Relaxed crystal structures

IrPTe (Pbca), relaxed in HSE06+D3:
{"group": "Pbca", "cell": {"a": 5.969, "b": 5.986, "c": 12.055}, "sites": [["Ir", "8c", 0.0198, 0.1748, 0.1405], ["P", "8c", 0.123, 0.5456, 0.1894], ["Te", "8c", 0.119, 0.2123, 0.927]]}

ZrO2 (Pbca), relaxed in HSE06+D3:
{"group": "Pbca", "cell": {"a": 5.043, "b": 9.995, "c": 5.218}, "sites": [["Zr", "8c", 0.2461, 0.1154, 0.0343], ["O", "8c", 0.0018, 0.0225, 0.7388], ["O", "8c", 0.1293, 0.7095, 0.3753]]}

LaSBr (Pbca), relaxed in HSE06+D3:
{"group": "Pbca", "cell": {"a": 6.897, "b": 13.809, "c": 7.109}, "sites": [["La", "8c", 0.242, 0.0937, 0.033], ["S", "8c", 0.0013, 0.0249, 0.7415], ["Br", "8c", 0.1628, 0.7037, 0.3981]]}

HfO2 (Pbca), relaxed in HSE06+D3:
{"group": "Pbca", "cell": {"a": 5.028, "b": 9.956, "c": 5.2}, "sites": [["Hf", "8c", 0.2446, 0.1154, 0.0349], ["O", "8c", 0.002, 0.023, 0.7386], ["O", "8c", 0.1288, 0.7095, 0.375]]}

CeSCl (Pbca), relaxed in HSE06+D3:
{"group": "Pbca", "cell": {"a": 6.792, "b": 13.318, "c": 6.914}, "sites": [["Ce", "8c", 0.2415, 0.0996, 0.0362], ["S", "8c", 0.0009, 0.0259, 0.7418], ["Cl", "8c", 0.136, 0.7108, 0.3808]]}

LaSI (Pbca), relaxed in HSE06+D3:
{"group": "Pbca", "cell": {"a": 6.915, "b": 14.462, "c": 7.277}, "sites": [["La", "8c", 0.2444, 0.0869, 0.0283], ["S", "8c", 0.0011, 0.0225, 0.7439], ["I", "8c", 0.2007, 0.696, 0.4173]]}

PtSiSb (Pbca), relaxed in HSE06+D3:
{"group": "Pbca", "cell": {"a": 6.255, "b": 6.278, "c": 11.255}, "sites": [["Pt", "8c", 0.0095, 0.1147, 0.1074], ["Si", "8c", 0.1458, 0.7389, 0.5749], ["Sb", "8c", 0.1169, 0.0012, 0.3279]]}

TiO2 (Pbca), relaxed in HSE06+D3:
{"group": "Pbca", "cell": {"a": 5.09, "b": 9.1, "c": 5.394}, "sites": [["Ti", "8c", 0.1381, 0.1289, 0.0966], ["O", "8c", 0.0355, 0.7305, 0.1116], ["O", "8c", 0.1825, 0.51, 0.3503]]}

SrI2 (Pbca), relaxed in HSE06+D3:
{"group": "Pbca", "cell": {"a": 7.763, "b": 14.784, "c": 8.198}, "sites": [["Sr", "8c", 0.2199, 0.1083, 0.0531], ["I", "8c", 0.0082, 0.0393, 0.7271], ["I", "8c", 0.1756, 0.6979, 0.4004]]}
